Relaxed structures: Sr2CuZn2Sb3

In Sr2CuZn2Sb3 at 0.5 GPa, every Cu atom was replaced by Li, Ag or Au. Each began in the structure of Sr2CuZn2Sb3, and the atoms and the lattice relaxed at 0.5 GPa within its symmetry.

Sr2CuZn2Sb3 (P63/mmc), at 0.5 GPa, relaxed in vdW-DF2 (SIESTA):
{"group": "P6_3/mmc", "cell": {"a": 4.714, "c": 24.66}, "sites": [["Cu", "2c", "1/3", "2/3", 0.25], ["Sb", "2d", "1/3", "2/3", 0.75], ["Sb", "4f", "1/3", "2/3", 0.075], ["Sr", "4e", 0, 0, 0.1596], ["Zn", "4f", "1/3", "2/3", 0.545]]}

Sr2LiZn2Sb3 (P63/mmc), at 0.5 GPa, relaxed in r2SCAN (VASP):
{"group": "P6_3/mmc", "cell": {"a": 4.603, "c": 23.803}, "sites": [["Li", "2c", "1/3", "2/3", 0.25], ["Sb", "2d", "1/3", "2/3", 0.75], ["Sb", "4f", "1/3", "2/3", 0.0726], ["Sr", "4e", 0, 0, 0.1583], ["Zn", "4f", "1/3", "2/3", 0.5441]]}

Sr2LiZn2Sb3 (P63/mmc), at 0.5 GPa, relaxed in PBEsol (VASP):
{"group": "P6_3/mmc", "cell": {"a": 4.57, "c": 23.345}, "sites": [["Li", "2c", "1/3", "2/3", 0.25], ["Sb", "2d", "1/3", "2/3", 0.75], ["Sb", "4f", "1/3", "2/3", 0.0733], ["Sr", "4e", 0, 0, 0.1584], ["Zn", "4f", "1/3", "2/3", 0.5451]]}

Sr2LiZn2Sb3 (P63/mmc), at 0.5 GPa, relaxed in vdW-DF2 (SIESTA):
{"group": "P6_3/mmc", "cell": {"a": 4.777, "c": 24.381}, "sites": [["Li", "2c", "1/3", "2/3", 0.25], ["Sb", "2d", "1/3", "2/3", 0.75], ["Sb", "4f", "1/3", "2/3", 0.0754], ["Sr", "4e", 0, 0, 0.1596], ["Zn", "4f", "1/3", "2/3", 0.5464]]}

Sr2AgZn2Sb3 (P63/mmc), at 0.5 GPa, relaxed in r2SCAN (VASP):
{"group": "P6_3/mmc", "cell": {"a": 4.635, "c": 23.871}, "sites": [["Ag", "2c", "1/3", "2/3", 0.25], ["Sb", "2d", "1/3", "2/3", 0.75], ["Sb", "4f", "1/3", "2/3", 0.0722], ["Sr", "4e", 0, 0, 0.1573], ["Zn", "4f", "1/3", "2/3", 0.5439]]}

Sr2AgZn2Sb3 (P63/mmc), at 0.5 GPa, relaxed in PBEsol (VASP):
{"group": "P6_3/mmc", "cell": {"a": 4.595, "c": 23.444}, "sites": [["Ag", "2c", "1/3", "2/3", 0.25], ["Sb", "2d", "1/3", "2/3", 0.75], ["Sb", "4f", "1/3", "2/3", 0.0727], ["Sr", "4e", 0, 0, 0.1571], ["Zn", "4f", "1/3", "2/3", 0.5448]]}

Sr2AgZn2Sb3 (P63/mmc), at 0.5 GPa, relaxed in vdW-DF2 (SIESTA):
{"group": "P6_3/mmc", "cell": {"a": 4.85, "c": 24.335}, "sites": [["Ag", "2c", "1/3", "2/3", 0.25], ["Sb", "2d", "1/3", "2/3", 0.75], ["Sb", "4f", "1/3", "2/3", 0.0745], ["Sr", "4e", 0, 0, 0.1581], ["Zn", "4f", "1/3", "2/3", 0.5453]]}

Sr2AuZn2Sb3 (P63/mmc), at 0.5 GPa, relaxed in r2SCAN (VASP):
{"group": "P6_3/mmc", "cell": {"a": 4.611, "c": 23.996}, "sites": [["Au", "2c", "1/3", "2/3", 0.25], ["Sb", "2d", "1/3", "2/3", 0.75], ["Sb", "4f", "1/3", "2/3", 0.072], ["Sr", "4e", 0, 0, 0.1573], ["Zn", "4f", "1/3", "2/3", 0.5434]]}

Sr2AuZn2Sb3 (P63/mmc), at 0.5 GPa, relaxed in vdW-DF2 (SIESTA):
{"group": "P6_3/mmc", "cell": {"a": 4.845, "c": 24.395}, "sites": [["Au", "2c", "1/3", "2/3", 0.25], ["Sb", "2d", "1/3", "2/3", 0.75], ["Sb", "4f", "1/3", "2/3", 0.0742], ["Sr", "4e", 0, 0, 0.1579], ["Zn", "4f", "1/3", "2/3", 0.5452]]}
